Relaxed structures from a DFT study of an O vacancy near the interface of amorphous SiO2 on β-Ga2O3(-201)

They can include metastable forms and reference structures, such as a clean host or a free molecule. Learned potentials proposed many of the starting structures, and made any amorphous part.

A reaction's end (Ga60H2O155Si33), relaxed in r2SCAN:
250
Lattice="10.5862 0 0 0.3246 10.5813 0 0 0 27.0751" pbc="T T T"
Ga 4.108 6.816 0.288
Ga 7.996 0.606 0.357
Ga 10.27 2.912 0.617
Ga 1.77 4.775 0.676
O 9.778 1.133 0.823
O 3.515 5.168 0.876
O 5.83 7.181 0.872
O 8.059 9.405 0.867
O 1.417 3.059 1.145
O 8.991 6.596 1.065
O 2.072 0.369 1.194
O 10.784 8.92 1.234
O 3.037 8.01 1.332
Ga 6.382 8.85 1.27
O 6.944 1.663 1.381
O 6.303 4.495 1.436
O 5.136 10.125 1.448
O 4.119 2.395 1.45
O 9.074 3.896 1.538
O 0.827 6.008 1.641
Ga 4.573 4.094 2.208
Ga 9.045 8.453 2.23
Ga 0.154 0.094 2.255
Ga 5.32 1.221 2.297
Ga 7.453 3.256 2.275
Ga 6.593 6.123 2.307
Ga 2.485 2.103 2.393
Ga 1.486 7.564 2.398
Ga 3.534 9.62 2.36
Ga 9.703 5.478 2.53
O 7.208 8.005 2.941
O 9.529 10.057 3.231
O 0.804 1.52 3.308
O 1.725 9.324 3.291
O 3.51 0.745 3.421
O 5.795 2.886 3.427
O 3.006 3.669 3.409
O 7.966 5.326 3.426
O 5.097 5.687 3.377
O 10.066 7.301 3.395
O 6.368 0.11 3.589
O 8.543 2.289 3.619
O 4.545 8.551 3.625
O 0.147 4.387 3.702
O 2.329 6.538 3.746
Ga 8.037 0.613 4.129
Ga 10.239 2.688 4.17
Ga 1.86 4.821 4.207
Ga 4.052 6.889 4.224
Ga 6.204 9.052 4.214
Ga 5.601 3.097 5.23
Ga 1.551 9.436 5.181
Ga 3.428 0.946 5.263
Ga 7.78 5.237 5.265
Ga 9.947 7.332 5.256
O 5.104 1.425 5.846
O 7.288 3.567 5.842
O 1.039 7.788 5.824
O 3.222 9.853 5.811
O 9.469 5.662 5.865
O 8.736 8.527 5.947
O 0.063 0.048 5.972
O 7.896 0.727 6.01
O 2.271 2.147 6.04
O 10.103 2.82 6.04
O 6.586 6.431 5.987
O 6.021 9.184 6.037
O 4.446 4.269 6.051
O 1.681 4.926 6.064
O 3.85 7.049 6.067
Ga 0.716 1.559 7.041
Ga 8.317 2.464 7.027
Ga 2.084 6.686 7.039
Ga 7.209 7.942 7.048
Ga 9.406 10.047 6.992
Ga 6.104 0.373 7.082
Ga 2.904 3.673 7.072
Ga 10.521 4.555 7.067
Ga 5.051 5.813 7.058
Ga 4.233 8.819 7.071
O 9.509 1.223 8.043
O 5.451 7.58 8.044
O 7.628 9.683 8.027
O 6.793 1.888 8.144
O 1.126 3.313 8.104
O 8.966 3.953 8.136
O 3.265 5.426 8.065
O 0.55 6.092 8.098
O 2.692 8.211 8.091
O 4.862 10.363 8.082
O 10.416 8.972 8.233
O 1.708 0.502 8.306
O 6.094 4.752 8.287
O 8.258 6.847 8.253
O 3.926 2.623 8.357
Ga 7.787 5.172 8.833
Ga 9.954 7.291 8.806
Ga 5.608 3.087 8.911
Ga 1.521 9.404 8.851
Ga 3.391 0.948 8.955
Ga 9.325 1.373 9.876
Ga 3.05 5.578 9.898
Ga 5.23 7.755 9.887
Ga 7.432 9.802 9.879
Ga 1.008 3.411 9.964
O 4.75 6.047 10.358
O 6.963 8.097 10.378
O 9.116 10.296 10.395
O 0.371 1.817 10.572
O 2.659 3.91 10.577
O 5.905 0.334 10.674
O 7.683 5.21 10.716
O 2.003 6.833 10.724
O 9.812 7.341 10.663
O 4.131 8.955 10.665
O 1.293 9.474 10.691
O 3.104 1.168 10.77
O 5.656 3.287 10.793
O 10.45 4.646 10.801
O 8.262 2.347 11.225
Ga 5.599 5.022 11.635
Ga 7.966 7.047 11.576
Ga 10.193 9.21 11.588
Ga 0.509 6.237 11.686
Ga 6.394 1.74 11.781
Ga 8.924 4.187 11.762
Ga 2.668 8.38 11.765
Ga 1.448 0.712 11.885
Ga 4.613 10.444 11.939
Ga 3.506 2.814 12.002
O 8.624 8.668 12.437
O 10.337 0.21 12.637
O 6.347 6.422 12.567
O 4.773 1.599 12.701
O 2.904 10.024 12.698
O 4.209 4.427 12.808
O 0.692 7.89 12.823
Ga 9.078 1.456 12.919
O 1.888 2.336 12.912
O 8.952 5.934 12.889
O 1.432 5.18 12.993
O 3.647 7.264 12.99
O 5.673 9.358 13.131
O 7.423 0.777 13.249
O 9.625 3.181 13.244
H 6.986 3.581 13.368
H 6.267 3.403 13.493
Ga 7.448 9.529 13.512
Ga 0.793 3.581 13.717
Ga 3.103 5.677 13.654
Ga 5.395 7.606 13.712
Si 8.363 6.528 14.389
O 7.321 7.814 14.45
Si 0.502 7.897 14.459
O 0.787 9.397 14.943
O 9.709 7.236 14.994
O 7.758 5.223 15.108
O 1.591 6.878 15.089
O 0.622 4.226 15.418
O 4.793 7.208 15.392
O 5.373 3.965 15.584
O 9.164 0.352 15.705
O 7.642 2.584 15.729
O 3.041 5.155 15.686
Si 1.401 5.506 15.969
Si 6.986 4.123 16.142
Si 0.398 10.391 16.151
O 1.063 1.082 16.369
O 3.086 2.779 16.407
Si 8.074 1.263 16.543
Si 4.047 4.07 16.474
Si 4.845 7.975 16.775
O 3.866 9.294 16.876
O 6.807 0.362 17.026
O 6.371 8.456 17.125
Si 2.06 1.948 17.331
O 0.842 5.906 17.406
O 0.458 9.444 17.454
O 8.95 1.61 17.864
O 4.293 4.517 18.026
O 4.316 7.075 18.03
Si 6.707 9.736 18.048
O 3.042 1.02 18.192
Si 3.776 10.06 18.315
O 1.265 2.899 18.375
O 8.55 4.135 18.424
Si 10.727 6.24 18.835
Si 4.862 5.812 18.864
O 6.481 5.899 18.869
O 9.114 6.511 18.857
O 5.316 10.031 18.882
Si 8.619 2.65 19.036
Si 0.952 9.154 18.972
O 7.942 9.428 19.054
Si 7.969 5.42 19.233
O 2.531 9.447 19.174
O 0.795 7.602 19.366
O 7.149 2.301 19.633
Si 0.685 3.39 19.813
O 0.495 4.997 19.798
O 10.489 10.045 19.85
O 9.855 2.633 20.08
Si 8.942 9.743 20.29
O 4.315 5.871 20.392
O 7.931 4.976 20.787
O 7.992 0.397 21.111
Si 6.913 1.587 21.078
O 1.637 3.052 21.05
O 5.393 1.049 21.187
O 9.07 8.515 21.339
O 3.26 10.392 21.726
Si 4.414 5.601 22.003
Si 7.303 4.324 22.132
Si 4.147 0.84 22.198
O 7.323 2.7 22.175
O 5.74 4.71 22.257
Si 2.373 3.363 22.45
O 3.058 4.823 22.453
O 0.873 8.832 22.541
O 3.558 2.289 22.551
Si 9.817 8.648 22.776
Si 2.143 9.831 22.826
O 4.55 6.914 22.952
O 8.258 4.876 23.301
O 1.16 0.61 23.37
O 9.235 9.996 23.484
O 4.77 0.291 23.582
O 9.36 7.325 23.595
O 1.342 3.164 23.715
O 3.081 9.209 23.983
Si 8.284 6.235 24.177
O 6.763 6.719 24.251
Si 0.825 1.784 24.399
Si 5.22 7.144 24.446
Si 4.413 9.886 24.649
O 9.826 1.64 24.697
Si 8.948 0.251 24.865
O 5.428 8.693 24.933
O 7.625 0.694 25.646
O 4.287 6.492 25.578
O 8.706 5.854 25.669
O 1.531 1.528 25.855
O 9.938 9.735 25.881
O 3.701 0.097 26.011
O 0.263 7.264 26.288
O 1.819 9.438 26.287
Si 2.22 0.265 26.629
O 0.145 4.657 26.683
Si 0.394 8.82 26.659
Si 9.825 6.079 26.784

A reaction's end (Ga60H2O155Si33), relaxed in r2SCAN:
250
Lattice="10.5862 0 0 0.3246 10.5813 0 0 0 27.0751" pbc="T T T"
Ga 4.106 6.847 0.304
Ga 8.005 0.6 0.378
Ga 10.275 2.894 0.641
Ga 1.77 4.769 0.688
O 9.795 1.111 0.84
O 3.524 5.172 0.84
O 5.833 7.182 0.897
O 8.059 9.401 0.895
O 8.976 6.54 1.049
O 1.438 3.034 1.12
O 2.078 0.333 1.222
Ga 6.386 8.847 1.323
O 10.771 8.888 1.264
O 6.953 1.648 1.415
O 3.043 8.008 1.383
O 4.128 2.385 1.476
O 6.307 4.48 1.455
O 5.145 10.12 1.52
O 9.082 3.864 1.573
O 0.844 5.984 1.685
Ga 4.57 4.095 2.214
Ga 0.166 0.082 2.279
Ga 5.328 1.219 2.342
Ga 7.454 3.244 2.309
Ga 6.597 6.11 2.322
Ga 9.046 8.462 2.27
Ga 2.487 2.1 2.407
Ga 1.488 7.551 2.431
Ga 3.537 9.614 2.418
Ga 9.705 5.464 2.535
O 7.215 7.999 2.973
O 0.804 1.526 3.316
O 1.719 9.318 3.329
O 9.538 10.056 3.262
O 2.994 3.682 3.401
O 7.965 5.313 3.446
O 5.092 5.683 3.382
O 10.054 7.288 3.413
O 3.502 0.749 3.46
O 5.795 2.879 3.457
O 6.379 0.1 3.635
O 8.545 2.28 3.656
O 0.145 4.382 3.731
O 4.552 8.541 3.672
O 2.331 6.538 3.787
Ga 8.047 0.606 4.169
Ga 10.242 2.684 4.2
Ga 1.857 4.82 4.235
Ga 4.058 6.875 4.261
Ga 6.211 9.043 4.258
Ga 1.552 9.426 5.224
Ga 3.425 0.939 5.304
Ga 5.605 3.085 5.264
Ga 7.784 5.227 5.289
Ga 9.946 7.323 5.281
O 3.227 9.841 5.844
O 5.107 1.412 5.875
O 7.294 3.557 5.867
O 9.473 5.652 5.889
O 1.038 7.774 5.852
O 0.062 0.044 6.004
O 7.901 0.72 6.047
O 6.59 6.422 6.01
O 8.734 8.518 5.977
O 2.269 2.146 6.076
O 10.106 2.814 6.071
O 4.447 4.261 6.075
O 1.689 4.917 6.096
O 3.858 7.033 6.102
O 6.026 9.169 6.079
Ga 9.402 10.042 7.029
Ga 6.108 0.364 7.119
Ga 0.711 1.561 7.08
Ga 8.316 2.461 7.069
Ga 2.907 3.671 7.113
Ga 10.52 4.548 7.101
Ga 5.062 5.796 7.094
Ga 2.092 6.671 7.077
Ga 7.211 7.928 7.09
Ga 4.242 8.804 7.112
O 9.511 1.221 8.082
O 1.118 3.315 8.15
O 3.283 5.417 8.11
O 0.55 6.082 8.125
O 5.458 7.554 8.085
O 2.693 8.202 8.108
O 7.63 9.678 8.067
O 4.867 10.357 8.111
O 6.793 1.879 8.172
O 8.967 3.949 8.168
O 10.42 8.958 8.246
O 1.713 0.491 8.318
O 6.109 4.729 8.313
O 8.261 6.825 8.28
O 3.934 2.617 8.377
Ga 9.954 7.282 8.826
Ga 7.79 5.156 8.892
Ga 1.524 9.395 8.859
Ga 3.391 0.946 8.969
Ga 5.614 3.072 8.959
Ga 9.346 1.354 9.925
Ga 5.268 7.69 9.943
Ga 7.435 9.818 9.93
Ga 0.97 3.426 10.022
Ga 3.117 5.541 9.96
O 4.814 5.984 10.448
O 6.993 8.098 10.399
O 9.147 10.264 10.406
O 0.409 1.786 10.582
O 2.645 3.888 10.605
O 2.022 6.79 10.741
O 9.826 7.318 10.679
O 4.17 8.929 10.663
O 1.316 9.441 10.694
O 5.96 0.368 10.764
O 3.141 1.15 10.781
O 5.643 3.256 10.828
O 7.676 5.212 10.768
O 10.381 4.593 10.906
O 8.303 2.311 11.272
Ga 7.989 7.047 11.601
Ga 10.221 9.187 11.605
Ga 0.508 6.196 11.691
Ga 2.69 8.371 11.745
Ga 5.713 4.955 11.77
Ga 1.484 0.703 11.901
Ga 6.425 1.801 11.921
Ga 8.82 4.161 11.947
Ga 4.654 10.444 11.929
Ga 3.541 2.811 12.006
O 8.655 8.654 12.461
O 10.375 0.183 12.645
O 6.377 6.469 12.614
O 4.767 1.589 12.749
O 2.939 10.007 12.689
O 4.21 4.421 12.836
O 0.705 7.868 12.823
O 1.933 2.312 12.927
O 8.977 5.952 12.935
Ga 9.116 1.421 12.954
O 1.438 5.161 13.003
O 3.663 7.274 12.979
O 5.707 9.363 13.133
O 7.467 0.744 13.316
O 9.688 3.121 13.334
Ga 7.477 9.509 13.539
Ga 3.108 5.689 13.62
Ga 0.851 3.549 13.738
Ga 5.391 7.636 13.711
Si 8.398 6.557 14.424
O 7.365 7.841 14.513
Si 0.547 7.889 14.458
Si 6.951 3.839 14.736
H 4.67 0.958 14.883
O 0.858 9.387 14.937
O 9.762 7.233 15.031
O 1.655 6.866 15.055
O 7.777 5.247 15.16
O 0.726 4.202 15.443
O 4.795 7.254 15.384
O 7.639 2.546 15.537
O 5.489 3.964 15.547
O 9.23 0.383 15.606
H 4.722 0.643 15.553
O 3.135 5.163 15.645
Si 1.496 5.503 15.952
Si 0.46 10.438 16.093
O 1.112 1.145 16.296
Si 8.085 1.267 16.396
O 3.167 2.816 16.429
Si 4.16 4.086 16.418
Si 4.819 8.03 16.758
O 3.861 9.363 16.849
O 6.856 0.338 16.916
O 6.345 8.48 17.143
Si 2.077 2.008 17.302
O 0.939 5.943 17.376
O 0.485 9.543 17.43
O 8.905 1.704 17.716
O 4.426 4.56 17.954
O 4.213 7.129 17.981
Si 6.725 9.783 18.011
O 2.996 1.059 18.208
O 8.086 4.135 18.174
O 1.246 2.94 18.342
Si 3.779 10.112 18.296
O 9.111 6.433 18.68
Si 4.837 5.899 18.805
O 6.44 6.113 18.784
Si 10.731 6.274 18.752
O 5.333 10.129 18.83
Si 8.426 2.717 18.859
Si 0.968 9.207 18.938
O 7.96 9.503 19.033
Si 7.873 5.462 19.078
O 2.554 9.448 19.154
O 0.721 7.66 19.301
O 7.047 2.191 19.545
Si 0.578 3.447 19.738
O 0.495 5.06 19.741
O 10.525 10.101 19.832
O 9.674 2.828 19.879
O 4.284 5.907 20.328
Si 8.98 9.793 20.268
O 7.87 4.989 20.627
Si 6.926 1.559 21.043
O 8.086 0.453 21.109
O 1.372 3.069 21.07
O 5.476 0.886 21.277
O 9.085 8.555 21.311
O 3.302 10.296 21.719
Si 4.376 5.599 21.933
Si 7.283 4.362 22.005
O 7.312 2.743 22.069
Si 4.122 0.831 22.159
O 3.529 2.314 22.162
O 5.717 4.728 22.162
Si 2.321 3.35 22.341
O 3.012 4.811 22.343
O 0.874 8.799 22.535
Si 9.813 8.665 22.763
Si 2.153 9.789 22.814
O 4.507 6.888 22.913
O 8.255 4.931 23.155
O 1.178 0.596 23.295
O 9.273 10.02 23.492
O 9.31 7.358 23.58
O 4.534 0.532 23.693
O 1.468 3.106 23.725
O 3.055 9.199 24.015
Si 8.261 6.225 24.125
O 6.723 6.643 24.257
Si 0.922 1.729 24.395
Si 5.214 7.191 24.374
O 5.526 8.774 24.632
Si 4.397 9.9 24.638
O 9.93 1.611 24.752
Si 8.997 0.252 24.889
O 8.717 5.792 25.598
O 4.272 6.692 25.575
O 7.679 0.73 25.66
O 1.677 1.426 25.813
O 9.926 9.699 25.902
O 4.084 10.464 26.125
O 0.233 7.228 26.299
O 1.804 9.373 26.327
Si 2.261 0.166 26.666
O 10.719 4.632 26.704
Si 0.371 8.778 26.686
Si 9.789 6.036 26.757

A reaction's end (Ga60H2O155Si33), relaxed in r2SCAN:
250
Lattice="10.5862 0 0 0.3246 10.5813 0 0 0 27.0751" pbc="T T T"
Ga 7.999 0.604 0.341
Ga 4.097 6.83 0.36
Ga 10.281 2.908 0.601
Ga 1.777 4.772 0.682
O 9.778 1.134 0.813
O 3.517 5.167 0.912
O 5.833 7.185 0.897
O 8.057 9.406 0.857
O 8.992 6.585 1.04
O 2.047 0.372 1.208
O 1.421 3.058 1.152
O 10.775 8.917 1.229
Ga 6.384 8.858 1.276
O 6.943 1.658 1.366
O 4.114 2.39 1.45
O 6.307 4.493 1.43
O 3.021 8.022 1.361
O 9.08 3.892 1.517
O 5.127 10.123 1.451
O 0.83 6.012 1.631
Ga 0.158 0.098 2.248
Ga 4.579 4.086 2.212
Ga 9.047 8.46 2.221
Ga 5.321 1.219 2.287
Ga 7.459 3.25 2.252
Ga 6.603 6.118 2.306
Ga 2.483 2.103 2.401
Ga 1.465 7.566 2.415
Ga 3.529 9.623 2.378
Ga 9.708 5.475 2.508
O 7.224 8.009 2.942
O 9.53 10.062 3.217
O 0.801 1.521 3.31
O 1.718 9.327 3.299
O 3.503 0.741 3.424
O 5.798 2.881 3.412
O 3.012 3.659 3.421
O 7.98 5.332 3.412
O 5.107 5.682 3.377
O 10.079 7.306 3.378
O 6.369 0.109 3.576
O 8.544 2.293 3.599
O 4.553 8.547 3.624
O 0.151 4.388 3.688
O 2.333 6.53 3.742
Ga 8.038 0.618 4.109
Ga 10.237 2.693 4.16
Ga 1.863 4.816 4.203
Ga 4.056 6.884 4.216
Ga 6.214 9.05 4.207
Ga 5.6 3.099 5.213
Ga 9.952 7.336 5.241
Ga 1.556 9.436 5.185
Ga 3.426 0.946 5.266
Ga 7.789 5.239 5.25
O 5.106 1.425 5.827
O 7.291 3.568 5.812
O 9.481 5.664 5.845
O 1.045 7.783 5.814
O 3.228 9.849 5.811
O 8.737 8.539 5.907
O 0.068 0.054 5.958
O 7.904 0.732 5.986
O 2.263 2.151 6.032
O 10.102 2.822 6.026
O 4.442 4.271 6.026
O 6.591 6.441 5.952
O 6.026 9.185 6.026
O 1.68 4.926 6.061
O 3.854 7.048 6.057
Ga 0.71 1.57 7.036
Ga 8.319 2.471 7.009
Ga 5.061 5.815 7.028
Ga 2.089 6.681 7.035
Ga 7.215 7.949 7.022
Ga 9.407 10.052 6.963
Ga 6.112 0.372 7.06
Ga 2.899 3.678 7.059
Ga 10.519 4.558 7.064
Ga 4.244 8.813 7.073
O 9.515 1.222 8.026
O 5.462 7.566 8.033
O 7.642 9.688 8.004
O 6.796 1.885 8.099
O 1.105 3.32 8.112
O 8.956 3.969 8.097
O 3.282 5.423 8.051
O 0.556 6.092 8.101
O 2.701 8.2 8.081
O 4.872 10.368 8.058
O 6.108 4.751 8.233
O 8.279 6.863 8.191
O 10.432 8.967 8.181
O 1.716 0.498 8.279
O 3.923 2.625 8.312
Ga 5.613 3.086 8.847
Ga 7.792 5.199 8.796
Ga 9.955 7.304 8.779
Ga 1.527 9.402 8.809
Ga 3.398 0.953 8.919
Ga 9.382 1.298 9.864
Ga 3.119 5.523 9.885
Ga 5.269 7.687 9.893
Ga 7.474 9.778 9.866
Ga 0.941 3.429 9.988
O 6.994 8.083 10.348
O 9.189 10.204 10.341
O 4.81 5.98 10.394
O 0.432 1.763 10.537
O 2.628 3.884 10.553
O 7.674 5.31 10.637
O 9.831 7.333 10.637
O 4.181 8.934 10.617
O 1.325 9.411 10.649
O 5.975 0.303 10.696
O 3.173 1.15 10.733
O 5.64 3.226 10.706
O 10.31 4.573 10.844
O 2.054 6.727 10.786
O 8.326 2.219 11.167
Ga 5.816 4.936 11.639
Ga 0.435 6.182 11.627
Ga 7.964 7.056 11.586
Ga 10.237 9.165 11.595
Ga 2.692 8.403 11.684
Ga 6.461 1.757 11.758
Ga 1.5 0.717 11.866
Ga 3.581 2.778 11.918
Ga 8.73 4.152 11.902
Ga 4.684 10.429 11.908
O 8.642 8.666 12.421
H 7.204 3.891 12.547
O 10.399 0.164 12.617
O 6.358 6.458 12.578
O 2.955 10.025 12.644
O 4.842 1.594 12.675
O 4.245 4.416 12.726
O 0.717 7.844 12.806
Ga 9.133 1.411 12.879
O 1.969 2.31 12.867
O 1.359 5.114 12.901
O 8.953 5.955 12.923
O 3.672 7.342 12.941
O 5.709 9.354 13.145
Ga 3.041 5.708 13.161
O 7.48 0.767 13.285
O 9.688 3.101 13.289
Ga 7.483 9.524 13.517
Ga 0.856 3.504 13.71
Ga 5.409 7.607 13.725
H 6.208 3.661 14.117
Si 8.423 6.548 14.429
Si 0.613 7.814 14.454
O 7.388 7.83 14.492
O 1.719 6.737 14.985
O 9.801 7.203 15.01
O 0.894 9.316 14.964
O 7.816 5.266 15.25
Si 6.849 3.934 15.383
O 0.923 4.117 15.41
O 4.818 7.193 15.388
O 9.279 0.382 15.666
O 7.674 2.573 15.771
Si 1.546 5.463 16.025
Si 0.522 10.408 16.097
O 1.192 1.117 16.25
O 3.123 5.221 16.3
O 5.613 4.172 16.411
Si 8.138 1.217 16.511
O 3.331 2.736 16.636
Si 4.846 7.936 16.782
O 6.878 0.28 16.932
O 3.881 9.271 16.878
Si 4.099 4.119 16.964
O 6.374 8.404 17.158
Si 2.113 1.933 17.338
O 0.645 5.965 17.256
O 0.567 9.565 17.463
O 8.941 1.615 17.851
O 4.274 7.055 18.034
Si 6.738 9.715 18.021
O 8.176 4.119 18.249
O 2.91 0.919 18.286
O 1.246 2.886 18.329
Si 3.782 10.001 18.336
O 4.227 4.481 18.552
Si 10.652 6.259 18.73
O 9.037 6.451 18.81
O 5.348 10.061 18.841
Si 8.489 2.695 18.949
O 6.405 6.012 18.952
Si 0.992 9.163 18.972
O 7.981 9.459 19.037
Si 4.793 5.929 19.056
Si 7.862 5.412 19.192
O 2.591 9.303 19.216
O 0.696 7.618 19.281
O 7.077 2.23 19.601
Si 0.636 3.43 19.738
O 0.512 5.036 19.675
O 10.54 10.062 19.861
O 9.744 2.794 19.962
Si 8.984 9.765 20.279
O 4.272 6.207 20.554
O 7.908 4.898 20.724
O 1.514 3.095 21.032
O 8.044 0.419 21.109
Si 6.9 1.549 21.066
O 5.413 0.934 21.212
O 9.089 8.523 21.318
O 3.261 10.336 21.738
O 7.247 2.699 22.15
Si 7.252 4.321 22.09
Si 4.372 5.676 22.083
Si 4.128 0.816 22.183
O 5.702 4.762 22.211
O 3.532 2.291 22.383
Si 2.342 3.364 22.39
O 3.031 4.824 22.436
O 0.873 8.802 22.567
Si 9.811 8.636 22.769
Si 2.146 9.798 22.847
O 4.511 6.927 23.09
O 8.199 4.896 23.255
O 1.17 0.588 23.374
O 9.227 9.983 23.478
O 4.697 0.361 23.624
O 9.33 7.317 23.58
O 1.366 3.138 23.696
O 3.08 9.201 24.022
Si 8.264 6.225 24.171
O 6.756 6.73 24.334
Si 0.826 1.773 24.386
Si 5.223 7.178 24.542
O 9.823 1.636 24.666
Si 4.396 9.913 24.683
Si 8.945 0.249 24.85
O 5.439 8.741 24.975
O 7.625 0.699 25.632
O 8.737 5.798 25.635
O 4.279 6.533 25.662
O 1.503 1.53 25.861
O 9.934 9.74 25.876
O 3.682 0.116 26.047
O 0.254 7.264 26.27
O 1.81 9.439 26.3
Si 2.195 0.272 26.644
O 0.168 4.65 26.675
Si 0.384 8.817 26.655
Si 9.833 6.065 26.764
